Relaxed structures from a DFT study of EtOH adsorbed on bare wurtzite ZnO(10-10)

They can include metastable forms and reference structures, such as a clean host or a free molecule. Learned potentials proposed many of the starting structures, and made any amorphous part.

A slab (C2H6O65Zn64), relaxed in r2SCAN+rVV10 with the first 64 atoms held:
137
Lattice="12.9027 0 0 0 10.3924 0 0 0 30" pbc="T T F"
O 1.611 1.972 5
O 4.837 1.972 5
O 8.062 1.972 5
O 11.288 1.972 5
O 1.611 7.168 5
O 4.837 7.168 5
O 8.062 7.168 5
O 11.288 7.168 5
Zn 1.607 0.163 5.344
Zn 4.833 0.163 5.344
Zn 8.059 0.163 5.344
Zn 11.284 0.163 5.344
Zn 1.607 5.359 5.344
Zn 4.833 5.359 5.344
Zn 8.059 5.359 5.344
Zn 11.284 5.359 5.344
Zn 3.224 2.578 5.815
Zn 6.45 2.578 5.815
Zn 9.675 2.578 5.815
Zn 12.901 2.578 5.815
Zn 3.224 7.774 5.815
Zn 6.45 7.774 5.815
Zn 9.675 7.774 5.815
Zn 12.901 7.774 5.815
O 3.22 4.541 5.964
O 6.446 4.541 5.964
O 9.671 4.541 5.964
O 12.897 4.541 5.964
O 3.22 9.737 5.964
O 6.446 9.737 5.964
O 9.671 9.737 5.964
O 12.897 9.737 5.964
O 0.003 1.941 7.765
O 3.228 1.941 7.765
O 6.454 1.941 7.765
O 9.68 1.941 7.765
O 0.003 7.137 7.765
O 3.228 7.137 7.765
O 6.454 7.137 7.765
O 9.68 7.137 7.765
Zn -0.001 5.179 7.878
Zn 3.225 5.179 7.878
Zn 6.45 5.179 7.878
Zn 9.676 5.179 7.878
Zn -0.001 10.376 7.878
Zn 3.225 10.376 7.878
Zn 6.45 10.376 7.878
Zn 9.676 10.376 7.878
Zn 1.616 2.556 8.675
Zn 4.841 2.556 8.675
Zn 8.067 2.556 8.675
Zn 11.293 2.556 8.675
Zn 1.616 7.752 8.675
Zn 4.841 7.752 8.675
Zn 8.067 7.752 8.675
Zn 11.293 7.752 8.675
O 1.612 4.53 8.758
O 4.838 4.53 8.758
O 8.064 4.53 8.758
O 11.289 4.53 8.758
O 1.612 9.726 8.758
O 4.838 9.726 8.758
O 8.064 9.726 8.758
O 11.289 9.726 8.758
O 1.618 1.93 10.559
O 4.841 1.933 10.56
O 8.062 1.933 10.559
O 11.293 1.932 10.556
Zn 1.611 5.164 10.638
Zn 4.84 5.155 10.645
Zn 8.067 5.166 10.636
Zn 11.293 5.163 10.63
O 1.594 7.135 10.567
O 4.837 7.129 10.561
O 8.08 7.136 10.564
O 11.292 7.128 10.552
Zn 1.616 10.344 10.642
Zn 4.839 10.349 10.642
Zn 8.06 10.348 10.639
Zn 11.293 10.348 10.638
Zn 0.004 2.564 11.44
Zn 3.228 2.585 11.437
Zn 6.453 2.586 11.438
Zn 9.679 2.562 11.438
Zn 3.215 7.771 11.44
Zn 6.458 7.774 11.435
O 9.684 4.524 11.54
O 12.898 4.526 11.547
Zn 9.704 7.792 11.468
Zn 12.876 7.785 11.482
O 0.002 9.745 11.548
O 9.675 9.752 11.544
O 3.223 4.543 11.555
O 6.459 4.545 11.557
O 3.229 9.73 11.551
O 6.45 9.733 11.554
O 3.231 1.942 13.349
O 9.688 7.154 13.344
O 6.457 1.949 13.353
O 9.687 1.942 13.36
O 12.894 1.935 13.358
Zn 0.026 5.195 13.45
Zn 9.665 5.203 13.431
O 3.218 7.141 13.358
O 6.451 7.142 13.354
O 12.88 7.148 13.367
Zn 3.223 5.178 13.508
Zn 6.463 5.18 13.507
Zn 9.701 10.346 13.493
Zn 12.878 10.34 13.501
Zn 3.225 10.367 13.497
Zn 6.457 10.374 13.499
Zn 8.077 7.965 13.943
Zn 1.613 2.745 13.963
Zn 4.84 2.765 13.964
Zn 8.071 2.763 13.964
Zn 11.294 2.756 13.975
Zn 1.591 7.958 13.969
Zn 4.834 7.963 13.96
O 1.603 4.555 14.313
O 4.845 4.574 14.319
O 8.089 4.574 14.324
O 11.29 4.582 14.329
Zn 11.288 7.866 14.316
O 11.287 9.738 14.329
O 1.611 9.771 14.313
O 4.842 9.771 14.317
O 8.07 9.773 14.318
H 11.286 5.689 15.438
O 11.224 6.597 15.892
H 9.207 6.17 16.175
H 9.531 8.677 16.298
C 10.047 6.613 16.728
C 9.756 8.03 17.153
H 10.247 5.976 17.595
H 10.611 8.456 17.679
H 8.893 8.05 17.82

A slab (C2H6O65Zn64), relaxed in r2SCAN+rVV10 with the first 64 atoms held:
137
Lattice="12.9027 0 0 0 10.3924 0 0 0 30" pbc="T T F"
O 1.611 1.972 5
O 4.837 1.972 5
O 8.062 1.972 5
O 11.288 1.972 5
O 1.611 7.168 5
O 4.837 7.168 5
O 8.062 7.168 5
O 11.288 7.168 5
Zn 1.607 0.163 5.344
Zn 4.833 0.163 5.344
Zn 8.059 0.163 5.344
Zn 11.284 0.163 5.344
Zn 1.607 5.359 5.344
Zn 4.833 5.359 5.344
Zn 8.059 5.359 5.344
Zn 11.284 5.359 5.344
Zn 3.224 2.578 5.815
Zn 6.45 2.578 5.815
Zn 9.675 2.578 5.815
Zn 12.901 2.578 5.815
Zn 3.224 7.774 5.815
Zn 6.45 7.774 5.815
Zn 9.675 7.774 5.815
Zn 12.901 7.774 5.815
O 3.22 4.541 5.964
O 6.446 4.541 5.964
O 9.671 4.541 5.964
O 12.897 4.541 5.964
O 3.22 9.737 5.964
O 6.446 9.737 5.964
O 9.671 9.737 5.964
O 12.897 9.737 5.964
O 0.003 1.941 7.765
O 3.228 1.941 7.765
O 6.454 1.941 7.765
O 9.68 1.941 7.765
O 0.003 7.137 7.765
O 3.228 7.137 7.765
O 6.454 7.137 7.765
O 9.68 7.137 7.765
Zn -0.001 5.179 7.878
Zn 3.225 5.179 7.878
Zn 6.45 5.179 7.878
Zn 9.676 5.179 7.878
Zn -0.001 10.376 7.878
Zn 3.225 10.376 7.878
Zn 6.45 10.376 7.878
Zn 9.676 10.376 7.878
Zn 1.616 2.556 8.675
Zn 4.841 2.556 8.675
Zn 8.067 2.556 8.675
Zn 11.293 2.556 8.675
Zn 1.616 7.752 8.675
Zn 4.841 7.752 8.675
Zn 8.067 7.752 8.675
Zn 11.293 7.752 8.675
O 1.612 4.53 8.758
O 4.838 4.53 8.758
O 8.064 4.53 8.758
O 11.289 4.53 8.758
O 1.612 9.726 8.758
O 4.838 9.726 8.758
O 8.064 9.726 8.758
O 11.289 9.726 8.758
O 1.618 1.933 10.559
O 4.838 1.933 10.56
O 8.062 1.93 10.559
O 11.289 1.932 10.556
Zn 1.612 5.166 10.635
Zn 4.837 5.155 10.645
Zn 8.067 5.163 10.639
Zn 11.287 5.163 10.63
O 1.6 7.136 10.562
O 4.841 7.129 10.562
O 8.085 7.135 10.566
O 11.289 7.128 10.551
Zn 1.619 10.348 10.639
Zn 4.839 10.349 10.642
Zn 8.063 10.344 10.642
Zn 11.287 10.348 10.638
Zn 0.001 2.56 11.438
Zn 3.227 2.586 11.439
Zn 6.452 2.585 11.437
Zn 9.676 2.564 11.44
Zn 3.221 7.773 11.438
Zn 6.463 7.77 11.44
O 9.684 4.527 11.549
O 12.897 4.522 11.538
Zn 9.705 7.785 11.481
Zn 12.879 7.795 11.462
O 9.677 9.745 11.55
O 0.002 9.755 11.545
O 3.219 4.545 11.559
O 6.455 4.543 11.555
O 3.228 9.733 11.554
O 6.449 9.73 11.55
O 6.448 1.942 13.349
O 12.892 7.153 13.334
O 3.222 1.948 13.353
O 9.689 1.936 13.36
O 12.894 1.943 13.36
Zn 0.017 5.202 13.426
O 3.223 7.142 13.356
O 6.459 7.14 13.358
O 9.699 7.147 13.365
Zn 3.214 5.18 13.51
Zn 6.455 5.177 13.509
Zn 9.654 5.195 13.453
Zn 9.704 10.341 13.503
Zn 12.881 10.348 13.498
Zn 3.223 10.372 13.5
Zn 6.454 10.367 13.496
Zn 1.596 7.966 13.949
Zn 8.067 2.744 13.964
Zn 1.609 2.762 13.966
Zn 4.839 2.765 13.964
Zn 11.289 2.76 13.976
Zn 4.842 7.961 13.96
Zn 8.085 7.959 13.968
O 1.587 4.572 14.328
O 4.834 4.573 14.319
O 8.076 4.555 14.313
O 11.295 4.586 14.332
Zn 11.295 7.869 14.301
O 11.296 9.738 14.332
O 1.609 9.774 14.319
O 4.838 9.77 14.316
O 8.068 9.772 14.312
H 11.325 5.699 15.433
O 11.389 6.609 15.886
H 0.562 6.475 16.019
C 12.596 6.637 16.674
H 12.658 7.64 17.1
H 12.498 4.581 17.283
C 12.559 5.57 17.741
H 0.566 5.607 18.342
H 11.698 5.708 18.396
